Relaxed crystal structures

CaCd(CO3)2 (R-3), relaxed in r2SCAN:
{"group": "R-3", "cell": {"a": 4.975, "c": 16.617}, "sites": [["Ca", "3a", 0, 0, 0], ["Cd", "3b", 0, 0, 0.5], ["C", "6c", 0, 0, 0.2474], ["O", "18f", 0.0014, 0.2592, 0.2481]]}

La2(CN2)3 (C2/c), relaxed in r2SCAN:
{"group": "C2/c", "cell": {"a": 8.249, "b": 5.825, "c": 13.362, "beta": 105.63}, "sites": [["La", "8f", 0.1965, 0.5008, 0.1035], ["C", "4a", 0, 0, 0], ["C", "8f", 0.832, 0.4967, 0.1593], ["N", "8f", 0.9421, 0.1653, 0.0357], ["N", "8f", 0.7854, 0.3589, 0.2144], ["N", "8f", 0.8783, 0.6334, 0.1021]]}
